Relaxed structures from a DFT study of one CO molecule in amorphous silicon oxycarbide with 9% C and no H (modelled as Si42C10O64)

They can include metastable forms, forms that only their symmetry keeps from distorting, and reference structures, such as a clean host or a free molecule. Many lattices were held, and may come from another functional. Learned potentials proposed many of the starting structures, and made any amorphous part.

A cell of the film with one added CO (11 C, 65 O and 42 Si atoms), relaxed in r2SCAN+rVV10:
118
Lattice="11.471 -0.129 0.153 -0.1281 11.8684 0.2918 0.1527 0.2932 11.757" pbc="T T T"
Si 3.906 5.456 0.195
O 10.346 5.078 0.342
O 7.378 7.198 0.28
O 3.355 6.951 0.354
Si 11.156 6.437 0.454
O 10.117 7.586 0.994
Si 3.748 8.314 1.124
O 6.822 0.291 1.281
O 8.415 3.759 1.35
O 0.853 6.382 1.389
O 4.154 4.723 1.634
O 5.296 8.136 1.658
Si 6.779 7.423 1.778
O 2.561 8.334 2.264
Si 1.319 7.285 2.632
Si 9.71 7.409 2.579
Si 8.261 4.723 2.665
C 6.653 5.772 2.703
O 9.495 5.787 2.791
Si 5.099 4.826 2.973
C 8.046 8.096 3.143
Si 6.847 11.79 3.164
O 8.266 10.978 3.305
O 0.035 11.493 3.433
C 11.296 8.029 3.47
O 5.635 10.689 3.506
O 5.523 3.376 3.563
O 1.794 6.118 3.663
O 8.46 3.653 3.866
Si 0.035 9.941 3.955
O 10.296 1.588 4.065
Si 6.862 6.928 4.136
O 4.274 5.554 4.194
Si 8.394 9.605 4.218
Si 0.091 0.758 4.347
C 7.17 1.17 4.388
O 5.631 8.001 4.383
Si 8.829 2.221 4.53
O 4.232 1.396 4.601
O 1.599 1.312 4.662
Si 5.588 2.295 4.779
Si 2.957 6.264 4.766
Si 5.601 9.608 4.751
O 1.463 9.961 4.83
O 3.036 7.863 5.034
C 9.984 9.534 5.142
Si 10.681 7.762 5.259
O 7.125 5.982 5.437
O 9.687 6.488 5.537
Si 2.935 1.316 5.588
C 7.157 9.886 5.626
O 4.44 10.004 5.815
Si 1.987 8.815 5.851
O 9.165 2.619 6.064
Si 7.196 11.703 6.056
O 2.462 5.658 6.19
O 11.129 11.789 6.232
O 5.38 3.048 6.295
C 0.504 7.906 6.412
Si 8.362 6.179 6.461
Si 9.921 10.748 6.532
O 2.871 2.626 6.562
O 3.38 0.181 6.718
O 6.106 0.166 6.766
O 8.666 11.764 6.753
O 0.037 5.292 7.141
Si 1.277 6.33 7.074
O 8.069 7.628 7.127
Si 7.069 8.866 7.198
O 2.739 9.074 7.287
O 5.522 8.276 7.36
Si 4.319 9.387 7.366
Si 4.175 2.967 7.492
Si 9.003 3.019 7.59
Si 4.753 0.157 7.669
C 8.69 4.895 7.766
O 10.11 9.82 7.837
Si 11.019 8.499 8.014
O 7.759 2.142 8.163
Si 10.309 5.591 8.316
O 10.324 2.651 8.504
O 3.568 4.071 8.554
O 1.847 6.722 8.559
O 10.203 7.192 8.556
O 7.359 9.733 8.566
C 4.841 1.653 8.703
C 4.643 10.442 8.9
O 0.558 9.095 9.004
Si 6.515 2.353 9.184
O 6.328 3.989 9.186
Si 7.597 5.014 9.274
O 7.21 6.568 9.475
O 1.199 3.393 9.582
Si 1.499 7.929 9.607
O 10.779 4.931 9.686
Si 6.244 9.996 9.727
Si 11.071 3.337 9.782
Si 2.728 3.796 9.939
O 2.762 8.783 10.051
Si 3.882 1.147 10.266
Si 3.435 10.214 10.349
O 5.859 8.569 10.419
O 2.744 11.718 10.369
O 7.029 1.793 10.635
O 8.347 4.567 10.625
O 0.616 7.26 10.742
O 3.172 2.481 10.779
Si 6.514 7.154 10.8
O 6.74 11.03 10.904
O 3.005 5.002 10.98
O 10.329 2.951 11.192
O 5.51 5.972 11.259
O 4.885 0.657 11.442
Si 6.491 0.511 11.487
Si 9.441 4.222 11.756
O 10.955 11.105 11.842
O 3.888 9.915 11.913
C 0.34 10.513 11.879

A cell of the film with one added CO (11 C, 65 O and 42 Si atoms), relaxed in r2SCAN+rVV10:
118
Lattice="11.7218 -0.2661 -0.0354 -0.2665 11.6506 -0.3247 -0.0356 -0.3248 11.7668" pbc="T T T"
Si 9.349 10.246 -0.111
O 1.673 3.978 0.115
C 1.501 5.052 0.445
O 9.823 6.554 0.361
O 7.288 6.343 0.943
Si 1.514 8.663 0.966
Si 8.978 3.233 1.123
O 10.213 2.179 1.178
O 1.472 10.22 1.383
Si 1.727 0.16 1.545
Si 6.453 1.565 1.509
O 2.944 8.049 1.513
O 9.251 10.094 1.505
Si 8.809 6.283 1.629
O 0.246 7.99 1.715
O 7.644 2.595 1.756
O 6.923 0.124 2.056
O 0.4 0.868 2.132
O 2.943 0.849 2.294
Si 11.179 1.833 2.406
O 5.192 2.035 2.399
C 9.212 4.602 2.428
O 0.126 3.554 2.841
C 9.246 7.553 2.904
Si 8.681 9.42 2.88
Si 11.123 7.451 3.037
O 7.047 9.667 3.014
Si 3.319 8.024 3.094
Si 6.249 11.087 3.147
Si 4.167 1.129 3.277
O 4.626 11.334 3.265
Si 10.882 4.469 3.425
O 11.544 5.941 3.534
O 10.145 1.384 3.566
O 4.79 8.454 3.628
O 2.967 6.585 3.745
O 2.409 9.14 3.756
O 6.843 7.049 3.909
O 9.238 10.295 4.139
Si 8.484 4.006 4.179
O -0.145 8.801 4.182
O 1.126 11.22 4.281
O 7.622 2.639 4.36
Si 8.374 6.859 4.446
O 3.716 1.993 4.583
Si 1.172 9.627 4.598
O 7.015 0.164 4.839
Si 5.714 7.804 4.792
C 10.171 3.771 4.998
Si 10.445 1.984 5.053
O 0.292 1.875 5.331
O 2.826 4.532 5.262
Si 3.124 6.129 5.307
O 5.335 3.933 5.351
Si 7.585 1.5 5.535
C 8.013 5.294 5.489
O 8.986 7.941 5.475
Si 3.845 3.29 5.556
Si 9.394 10.917 5.634
Si 0.757 0.412 5.817
C 4.854 6.627 5.899
O 6.537 8.742 5.887
O 10.974 10.875 5.986
Si 6.095 5.192 6.089
C 9.272 1.068 6.154
O 1.453 9.468 6.171
O 2.055 6.932 6.274
Si 9.56 4.548 6.572
Si 8.024 8.592 6.59
O 6.673 2.089 6.753
O 8.596 10.08 6.8
O 1.723 0.608 7.076
O 3.533 2.881 7.094
Si 2.026 8.34 7.148
O 10.857 5.26 7.364
O 3.596 8.649 7.519
Si 4.59 7.371 7.597
O 8.222 7.485 7.777
Si 9.68 1.654 7.861
C 6.256 4.875 7.928
Si 7.035 3.153 7.953
C 8.891 3.379 7.962
O 1.341 4.085 8.035
O 11.316 1.574 8.058
Si 2.681 3.237 8.438
O 3.774 6.222 8.434
Si 0.973 1.014 8.453
O 5.941 7.556 8.497
O 1.116 8.415 8.477
Si 0.144 5.015 8.612
Si 7.204 6.447 8.553
O 0.432 11.321 8.994
O 9.065 0.762 9.083
Si 4.759 5.144 9.142
O 2.065 1.948 9.199
O 6.459 2.416 9.292
O 1.005 6.097 9.441
O 3.767 3.903 9.457
Si 9.204 4.051 9.707
O 10.84 4.184 9.735
Si 0.619 7.615 9.791
O 10.724 7.361 9.902
C 8.184 5.773 10.016
O 5.39 5.858 10.5
Si 9.456 0.998 10.663
Si 9.385 7.028 10.748
O 11.079 0.94 10.788
Si 6.864 2.5 10.849
Si 0.29 -0.118 10.869
C 8.711 2.717 11.009
O 1.357 8.132 11.134
O 8.726 8.512 11.052
O 10.877 10.051 11.166
Si 6.776 5.415 11.264
O 8.877 -0.341 11.458
O 6.356 3.871 11.545
O 1.644 0.121 11.716
O 6.181 1.266 11.663

A cell of the film with one added CO (11 C, 65 O and 42 Si atoms), relaxed in r2SCAN+rVV10:
118
Lattice="11.7218 -0.2661 -0.0354 -0.2665 11.6506 -0.3247 -0.0356 -0.3248 11.7668" pbc="T T T"
C 4.738 10.066 -0.053
Si 9.35 10.252 -0.119
O 9.819 6.559 0.352
O 7.285 6.335 0.936
Si 1.51 8.668 0.958
Si 8.95 3.25 1.122
O 10.133 2.137 1.198
O 1.437 10.216 1.393
Si 1.713 0.155 1.544
Si 6.432 1.6 1.503
O 2.938 8.051 1.507
O 9.258 10.101 1.498
Si 8.806 6.288 1.621
O 7.575 2.686 1.742
O 0.254 7.957 1.695
O 6.954 0.186 2.076
O 0.372 0.864 2.098
O 2.909 0.839 2.326
Si 11.148 1.819 2.394
O 5.149 2.042 2.371
C 9.214 4.611 2.423
O 0.102 3.545 2.8
C 9.249 7.558 2.894
Si 8.685 9.429 2.871
Si 11.127 7.446 3.022
O 7.05 9.688 2.992
Si 3.319 8.032 3.089
Si 6.263 11.113 3.144
Si 4.154 1.129 3.274
O 4.639 11.346 3.252
Si 10.882 4.466 3.408
O 11.546 5.937 3.525
O 10.152 1.367 3.583
O 4.797 8.452 3.607
O 2.956 6.598 3.744
O 2.426 9.163 3.751
O 6.85 7.055 3.899
O 9.238 10.299 4.136
Si 8.488 4.01 4.173
O -0.132 8.805 4.153
O 7.631 2.637 4.348
O 1.124 11.23 4.278
Si 8.38 6.864 4.438
O 3.723 1.994 4.587
Si 1.177 9.635 4.585
Si 5.718 7.809 4.779
O 7.02 0.166 4.851
C 10.177 3.775 4.988
Si 10.454 1.989 5.059
O 0.302 1.886 5.34
O 5.338 3.94 5.344
O 2.829 4.537 5.256
Si 3.123 6.134 5.302
Si 7.593 1.508 5.534
C 8.017 5.299 5.482
O 8.991 7.946 5.467
Si 3.848 3.296 5.553
Si 9.396 10.925 5.631
Si 0.761 0.419 5.819
C 4.855 6.634 5.888
O 6.541 8.748 5.872
O 10.976 10.883 5.984
Si 6.097 5.199 6.083
C 9.277 1.076 6.159
O 1.448 9.469 6.159
O 2.056 6.935 6.273
Si 9.567 4.554 6.565
Si 8.026 8.598 6.58
O 6.675 2.105 6.741
O 8.597 10.086 6.795
O 1.728 0.611 7.079
O 3.536 2.89 7.092
Si 2.026 8.347 7.14
O 10.862 5.266 7.357
O 3.596 8.66 7.508
Si 4.592 7.381 7.584
O 8.225 7.491 7.766
Si 9.685 1.664 7.864
Si 7.038 3.162 7.946
C 6.256 4.883 7.924
C 8.894 3.388 7.957
O 1.345 4.094 8.03
O 11.321 1.587 8.059
Si 2.684 3.249 8.436
O 3.775 6.234 8.424
Si 0.977 1.026 8.454
Si 7.204 6.458 8.545
O 5.944 7.57 8.48
O 1.119 8.427 8.471
Si 0.147 5.023 8.61
O 0.43 11.335 8.995
O 9.078 0.772 9.089
Si 4.759 5.159 9.138
O 2.067 1.961 9.201
O 6.466 2.405 9.275
O 1.007 6.106 9.437
O 3.768 3.917 9.455
Si 9.204 4.062 9.701
O 10.84 4.193 9.73
Si 0.62 7.624 9.782
O 10.727 7.369 9.898
C 8.184 5.785 10.007
O 5.389 5.887 10.489
Si 9.46 1.01 10.673
Si 9.384 7.036 10.741
O 11.084 0.953 10.808
Si 6.862 2.505 10.833
Si 0.293 -0.11 10.87
C 8.708 2.73 11.005
O 8.728 8.519 11.046
O 1.365 8.138 11.125
Si 6.771 5.428 11.249
O 10.877 10.056 11.157
O 8.876 -0.337 11.45
O 5.529 9.017 11.43
O 6.337 3.883 11.498
O 1.653 0.114 11.714
O 6.185 1.269 11.652

A cell of the film with one added CO (11 C, 65 O and 42 Si atoms), relaxed in r2SCAN+rVV10:
118
Lattice="11.7218 -0.2661 -0.0354 -0.2665 11.6506 -0.3247 -0.0356 -0.3248 11.7668" pbc="T T T"
Si 9.349 10.247 -0.108
O 9.823 6.554 0.363
C 2.093 4.936 0.703
O 7.287 6.344 0.946
O 2.896 4.208 1.044
Si 1.516 8.664 0.965
Si 8.973 3.234 1.125
O 10.198 2.167 1.184
O 1.473 10.221 1.384
Si 6.448 1.57 1.512
O 2.944 8.046 1.515
O 9.253 10.096 1.508
Si 1.724 0.161 1.551
Si 8.809 6.284 1.631
O 0.251 7.983 1.712
O 7.633 2.606 1.758
O 6.924 0.13 2.059
O 0.393 0.864 2.135
O 2.937 0.85 2.304
Si 11.17 1.827 2.408
O 5.188 2.036 2.403
C 9.211 4.602 2.43
O 0.121 3.55 2.831
C 9.248 7.553 2.905
Si 8.682 9.422 2.883
Si 11.125 7.449 3.035
O 7.048 9.67 3.015
Si 3.32 8.027 3.097
Si 6.249 11.091 3.148
Si 4.165 1.13 3.282
O 4.627 11.335 3.267
Si 10.882 4.467 3.422
O 11.547 5.938 3.529
O 10.143 1.382 3.573
O 4.792 8.454 3.628
O 2.965 6.588 3.747
O 2.413 9.147 3.757
O 6.846 7.051 3.911
O 9.24 10.295 4.143
Si 8.485 4.007 4.181
O -0.14 8.8 4.177
O 1.126 11.223 4.286
O 7.622 2.64 4.363
Si 8.376 6.86 4.448
O 3.716 1.992 4.591
Si 1.174 9.629 4.599
O 7.015 0.166 4.842
Si 5.716 7.805 4.794
C 10.173 3.772 4.998
Si 10.445 1.985 5.059
O 0.293 1.877 5.336
O 2.826 4.534 5.263
Si 3.124 6.13 5.309
O 5.335 3.934 5.354
Si 7.585 1.502 5.538
C 8.014 5.295 5.492
O 8.988 7.942 5.477
Si 3.845 3.292 5.559
Si 9.395 10.918 5.638
Si 0.758 0.415 5.823
C 4.855 6.628 5.9
O 6.539 8.743 5.888
O 10.975 10.877 5.991
Si 6.095 5.194 6.091
C 9.272 1.069 6.159
O 1.452 9.469 6.172
O 2.055 6.934 6.276
Si 9.561 4.549 6.574
Si 8.025 8.592 6.593
O 6.671 2.09 6.755
O 8.597 10.081 6.803
O 1.723 0.613 7.083
O 3.532 2.886 7.099
Si 2.027 8.342 7.15
O 10.855 5.262 7.366
O 3.597 8.652 7.518
Si 4.591 7.374 7.598
O 8.222 7.485 7.778
Si 9.679 1.656 7.865
C 6.254 4.876 7.931
Si 7.033 3.155 7.956
C 8.89 3.381 7.964
O 1.338 4.088 8.031
O 11.314 1.576 8.062
Si 2.678 3.244 8.44
O 3.773 6.226 8.436
Si 0.972 1.019 8.459
O 5.942 7.559 8.498
O 1.118 8.42 8.48
Si 0.143 5.017 8.616
Si 7.204 6.448 8.555
O 0.435 11.325 9
O 9.065 0.763 9.087
Si 4.757 5.148 9.146
O 2.06 1.958 9.208
O 6.457 2.416 9.294
O 1.006 6.1 9.438
O 3.76 3.91 9.463
Si 9.203 4.052 9.709
O 10.839 4.184 9.736
Si 0.62 7.615 9.791
O 10.726 7.363 9.906
C 8.183 5.775 10.018
O 5.388 5.862 10.504
Si 9.454 0.999 10.668
O 11.078 0.942 10.794
Si 9.386 7.029 10.751
Si 0.29 -0.116 10.874
Si 6.861 2.501 10.851
C 8.709 2.718 11.011
O 1.361 8.132 11.134
O 8.727 8.512 11.056
O 10.878 10.053 11.171
Si 6.775 5.418 11.266
O 8.877 -0.342 11.459
O 6.353 3.874 11.543
O 1.643 0.128 11.723
O 6.178 1.268 11.666

A cell of the film with one added CO (11 C, 65 O and 42 Si atoms), relaxed in r2SCAN+rVV10:
118
Lattice="11.7218 -0.2661 -0.0354 -0.2665 11.6506 -0.3247 -0.0356 -0.3248 11.7668" pbc="T T T"
Si 9.348 10.255 -0.121
O 4.324 10.529 -0.016
O 9.813 6.561 0.35
O 7.279 6.334 0.932
Si 1.506 8.665 0.958
Si 8.929 3.255 1.123
O 10.093 2.122 1.206
O 1.421 10.212 1.398
Si 6.417 1.61 1.497
O 2.936 8.058 1.507
O 9.263 10.103 1.496
Si 1.695 0.151 1.551
Si 8.8 6.289 1.618
O 7.539 2.718 1.736
O 0.251 7.947 1.687
O 6.958 0.207 2.077
O 0.346 0.857 2.085
O 2.881 0.838 2.344
Si 11.124 1.812 2.392
O 5.122 2.041 2.351
C 9.207 4.613 2.422
O 0.083 3.538 2.787
C 9.246 7.559 2.89
Si 8.683 9.432 2.869
Si 11.123 7.442 3.016
O 7.049 9.695 2.979
Si 3.32 8.04 3.087
Si 6.261 11.12 3.135
O 4.637 11.351 3.244
Si 4.142 1.129 3.272
Si 10.873 4.464 3.403
O 11.541 5.933 3.52
O 10.143 1.36 3.59
O 4.798 8.459 3.607
O 2.957 6.606 3.741
O 2.428 9.17 3.753
O 6.848 7.059 3.896
O -0.133 8.804 4.143
O 9.234 10.299 4.137
Si 8.481 4.011 4.172
O 7.627 2.636 4.343
O 1.115 11.232 4.276
Si 8.378 6.865 4.435
O 3.722 1.997 4.587
Si 1.173 9.637 4.581
O 7.016 0.166 4.848
Si 5.717 7.812 4.777
C 10.172 3.775 4.986
Si 10.449 1.99 5.062
O 0.298 1.889 5.341
O 5.336 3.946 5.34
O 2.827 4.542 5.251
Si 3.122 6.14 5.299
Si 7.588 1.508 5.53
Si 3.846 3.301 5.55
C 8.013 5.301 5.48
O 8.992 7.946 5.464
Si 9.392 10.926 5.631
Si 0.757 0.421 5.819
C 4.853 6.639 5.886
O 6.543 8.749 5.869
O 10.972 10.886 5.986
Si 6.093 5.204 6.082
C 9.272 1.077 6.161
O 1.434 9.469 6.156
O 2.051 6.937 6.269
Si 9.562 4.556 6.563
Si 8.027 8.597 6.578
O 6.669 2.108 6.735
O 8.597 10.085 6.796
O 1.725 0.614 7.078
O 3.534 2.898 7.09
Si 2.023 8.35 7.134
O 10.856 5.269 7.355
O 3.594 8.668 7.49
Si 4.591 7.393 7.581
O 8.229 7.489 7.762
Si 9.682 1.666 7.865
Si 7.032 3.163 7.941
C 6.252 4.886 7.923
C 8.889 3.39 7.955
O 1.341 4.101 8.026
O 11.319 1.593 8.059
Si 2.682 3.259 8.432
O 3.773 6.249 8.424
Si 0.976 1.033 8.452
Si 7.204 6.458 8.538
O 5.948 7.573 8.472
O 1.121 8.431 8.47
Si 0.142 5.027 8.608
O 0.429 11.345 8.997
O 9.081 0.776 9.094
Si 4.755 5.171 9.137
O 2.068 1.969 9.198
O 6.463 2.399 9.266
O 1 6.11 9.437
O 3.764 3.929 9.452
Si 9.199 4.065 9.698
O 10.835 4.195 9.727
Si 0.618 7.629 9.781
O 10.724 7.379 9.899
C 8.181 5.787 10.002
O 5.387 5.903 10.487
Si 9.458 1.015 10.678
Si 9.38 7.04 10.738
C 4.58 9.862 10.705
O 11.084 0.959 10.819
Si 6.856 2.506 10.824
Si 0.29 -0.105 10.872
C 8.702 2.735 11.004
O 8.718 8.521 11.047
O 1.365 8.145 11.123
O 10.873 10.057 11.149
Si 6.767 5.43 11.242
O 8.872 -0.336 11.448
O 6.324 3.886 11.478
O 6.179 1.271 11.644
O 1.652 0.108 11.719

A cell of the film with one added CO (11 C, 65 O and 42 Si atoms), relaxed in r2SCAN+rVV10:
118
Lattice="11.7218 -0.2661 -0.0354 -0.2665 11.6506 -0.3247 -0.0356 -0.3248 11.7668" pbc="T T T"
Si 9.375 10.289 -0.11
O 9.848 6.599 0.361
O 7.315 6.385 0.946
Si 1.537 8.71 0.964
Si 9.001 3.277 1.125
O 2.962 4.188 1.076
O 10.227 2.212 1.183
C 3.837 4.82 1.431
O 1.48 10.262 1.391
Si 6.48 1.608 1.509
O 2.963 8.087 1.511
O 9.282 10.136 1.507
Si 1.75 0.202 1.55
Si 8.835 6.326 1.63
O 0.28 8.006 1.704
O 7.661 2.648 1.757
O 6.954 0.17 2.058
O 0.426 0.915 2.132
O 2.971 0.879 2.301
Si 11.203 1.878 2.406
O 5.215 2.073 2.398
C 9.24 4.645 2.429
O 0.152 3.6 2.83
C 9.278 7.595 2.904
Si 8.713 9.463 2.882
Si 11.155 7.49 3.032
O 7.079 9.71 3.015
Si 3.345 8.071 3.092
Si 6.283 11.131 3.148
Si 4.195 1.166 3.282
O 4.66 11.375 3.27
Si 10.911 4.511 3.423
O 10.177 1.428 3.572
O -0.149 6.248 3.572
O 4.822 8.484 3.616
O 2.457 9.211 3.747
O 2.961 6.648 3.76
O 6.877 7.088 3.909
O 9.272 10.338 4.14
Si 8.514 4.05 4.181
O -0.101 8.848 4.162
O 1.155 11.272 4.285
O 7.652 2.682 4.361
Si 8.406 6.901 4.448
O 3.744 2.035 4.584
Si 1.211 9.677 4.59
O 7.05 0.208 4.84
Si 5.743 7.841 4.787
C 10.202 3.816 4.999
Si 10.477 2.029 5.058
O 0.323 1.921 5.34
O 2.853 4.575 5.253
Si 3.143 6.173 5.312
O 5.362 3.974 5.352
Si 7.617 1.544 5.537
C 8.042 5.337 5.492
O 9.017 7.984 5.476
Si 3.871 3.334 5.556
Si 9.424 10.96 5.636
Si 0.786 0.457 5.824
C 4.878 6.669 5.896
O 6.564 8.781 5.882
O 11.004 10.918 5.991
Si 6.121 5.235 6.089
C 9.303 1.112 6.158
O 1.484 9.506 6.163
O 2.077 6.967 6.29
Si 9.59 4.592 6.576
Si 8.05 8.634 6.589
O 6.701 2.132 6.752
O 8.621 10.124 6.799
O 1.753 0.651 7.083
O 3.555 2.929 7.094
Si 2.05 8.383 7.15
O 10.884 5.305 7.369
O 3.62 8.69 7.522
Si 4.616 7.412 7.596
O 8.247 7.529 7.776
Si 9.709 1.698 7.865
C 6.283 4.917 7.929
Si 7.063 3.195 7.953
C 8.919 3.422 7.964
O 1.369 4.134 8.039
O 11.345 1.618 8.063
Si 2.706 3.285 8.442
O 3.8 6.262 8.433
Si 1.001 1.059 8.46
O 5.966 7.598 8.495
O 1.136 8.465 8.475
Si 0.172 5.061 8.621
Si 7.23 6.489 8.553
O 0.463 11.365 8.999
O 9.096 0.805 9.087
Si 4.786 5.187 9.143
O 2.089 1.998 9.207
O 6.488 2.453 9.29
O 1.029 6.145 9.449
O 3.795 3.946 9.461
Si 9.23 4.094 9.709
O 10.866 4.227 9.739
Si 0.64 7.664 9.789
O 10.746 7.41 9.904
C 8.208 5.817 10.017
O 5.414 5.902 10.502
Si 9.486 1.042 10.668
Si 9.407 7.073 10.749
O 11.109 0.982 10.795
Si 6.893 2.539 10.846
Si 0.319 -0.077 10.873
C 8.739 2.759 11.011
O 1.384 8.183 11.131
O 8.748 8.557 11.055
O 10.903 10.092 11.167
Si 6.799 5.46 11.267
O 8.905 -0.297 11.46
O 6.383 3.912 11.535
O 1.674 0.159 11.721
O 6.207 1.308 11.664

A cell of the film with one added CO (11 C, 65 O and 42 Si atoms), relaxed in r2SCAN+rVV10:
118
Lattice="11.7218 -0.2661 -0.0354 -0.2665 11.6506 -0.3247 -0.0356 -0.3248 11.7668" pbc="T T T"
O 5.586 9.221 -0.215
Si 9.347 10.201 -0.088
C 4.75 9.966 -0.025
O 9.815 6.508 0.384
O 7.281 6.289 0.968
Si 1.505 8.617 0.99
O 10.146 2.095 1.223
Si 8.952 3.196 1.152
O 1.433 10.164 1.428
Si 6.434 1.541 1.532
O 2.931 7.998 1.54
O 9.254 10.049 1.528
Si 1.712 0.103 1.577
Si 8.802 6.237 1.653
O 0.248 7.906 1.724
O 7.586 2.616 1.775
O 6.946 0.122 2.1
O 0.375 0.816 2.136
O 2.913 0.786 2.352
Si 11.152 1.773 2.427
O 5.155 1.988 2.404
C 9.211 4.559 2.454
O 0.104 3.498 2.836
C 9.246 7.507 2.925
Si 8.682 9.377 2.903
O 7.048 9.633 3.026
Si 11.123 7.396 3.053
Si 3.316 7.979 3.12
Si 6.26 11.058 3.175
Si 4.155 1.077 3.305
O 4.636 11.292 3.286
Si 10.879 4.418 3.441
O 10.147 1.323 3.609
O 11.542 5.888 3.559
O 4.796 8.397 3.634
O 2.953 6.546 3.775
O 2.427 9.11 3.787
O 6.849 7.002 3.93
Si 8.485 3.96 4.204
O -0.134 8.757 4.181
O 9.236 10.249 4.166
O 1.124 11.179 4.31
O 7.627 2.589 4.381
Si 8.378 6.813 4.47
O 3.721 1.943 4.615
Si 1.176 9.584 4.617
Si 5.716 7.757 4.808
O 7.019 0.117 4.877
C 10.174 3.725 5.021
Si 10.45 1.939 5.088
O 2.827 4.485 5.287
Si 3.121 6.083 5.334
O 0.298 1.833 5.368
O 5.336 3.889 5.375
C 8.015 5.249 5.514
O 8.99 7.896 5.498
Si 7.59 1.458 5.564
Si 3.846 3.244 5.583
Si 9.393 10.874 5.661
Si 0.758 0.367 5.849
C 4.853 6.583 5.918
O 6.538 8.697 5.902
O 10.973 10.83 6.014
Si 6.094 5.149 6.113
C 9.275 1.025 6.188
O 1.442 9.416 6.191
O 2.054 6.884 6.304
Si 9.564 4.504 6.598
Si 8.023 8.547 6.611
O 6.673 2.051 6.774
O 8.593 10.036 6.825
O 1.724 0.56 7.11
O 3.532 2.837 7.122
Si 2.023 8.295 7.171
O 10.859 5.216 7.39
O 3.593 8.608 7.54
Si 4.589 7.329 7.615
O 8.22 7.441 7.798
Si 9.682 1.612 7.894
Si 7.035 3.111 7.977
C 8.892 3.337 7.988
C 6.254 4.832 7.954
O 11.318 1.534 8.089
O 1.341 4.043 8.06
Si 0.974 0.973 8.485
Si 2.68 3.197 8.465
O 3.772 6.18 8.453
O 5.939 7.519 8.514
O 1.116 8.373 8.502
Si 0.145 4.972 8.643
Si 7.201 6.406 8.576
O 0.429 11.282 9.026
O 9.073 0.721 9.118
O 2.064 1.91 9.231
Si 4.756 5.105 9.167
O 6.462 2.359 9.308
O 3.766 3.863 9.483
O 1.005 6.054 9.471
Si 9.201 4.01 9.732
O 10.837 4.141 9.762
Si 0.617 7.572 9.814
O 10.723 7.317 9.928
C 8.18 5.733 10.038
O 5.386 5.829 10.519
Si 9.457 0.957 10.701
O 11.082 0.899 10.835
Si 9.381 6.985 10.771
Si 0.29 -0.163 10.901
Si 6.86 2.454 10.866
C 8.706 2.678 11.035
O 8.727 8.468 11.075
O 1.36 8.089 11.157
O 10.875 10.004 11.189
Si 6.769 5.376 11.282
O 8.873 -0.388 11.48
O 6.34 3.831 11.54
O 1.648 0.061 11.747
O 6.182 1.218 11.683
